Relaxed surfaces of Pd (Fm-3m)

Miller indices refer to the conventional cell with roughly a = 3.9 Å. A slab's termination, or an adsorbate's site, needn't be the most stable one. Unless it was free, the lattice is the bulk crystal's, which may come from another functional.

A (111) slab with H added as an adsorbate (HPd16, net moment 5.2 μB), relaxed in r2SCAN with the first 8 atoms held:
17
Lattice="5.533 0 0 -2.7665 4.7918 0 0 0 21.0566" pbc="T T F"
Pd 0 0 5.906
Pd 2.767 0 5.906
Pd -1.383 2.396 5.906
Pd 1.383 2.396 5.906
Pd 0 1.597 8.163
Pd 2.767 1.597 8.163
Pd -1.383 3.993 8.163
Pd 1.383 3.993 8.163
Pd 1.383 0.799 10.403
Pd 4.15 0.799 10.403
Pd 0 3.194 10.403
Pd 2.767 3.195 10.413
Pd 2.767 0 12.662
Pd 1.4 2.405 12.691
Pd 4.133 2.405 12.691
Pd 2.767 4.773 12.691
H 0 1.597 13.478

A (111) slab with H added as an adsorbate (HPd16, net moment 5.3 μB), relaxed in r2SCAN with the first 8 atoms held:
17
Lattice="5.533 0 0 -2.7665 4.7918 0 0 0 21.0566" pbc="T T F"
Pd 0 0 5.906
Pd 2.767 0 5.906
Pd -1.383 2.396 5.906
Pd 1.383 2.396 5.906
Pd 0 1.597 8.163
Pd 2.767 1.597 8.163
Pd -1.383 3.993 8.163
Pd 1.383 3.993 8.163
Pd 1.383 0.795 10.401
Pd 4.15 0.799 10.411
Pd -0.003 3.196 10.401
Pd 2.77 3.196 10.401
Pd 1.383 2.396 12.633
Pd -1.383 2.414 12.708
Pd -2.751 4.783 12.708
Pd -0.016 4.783 12.708
H 4.15 0.799 13.494
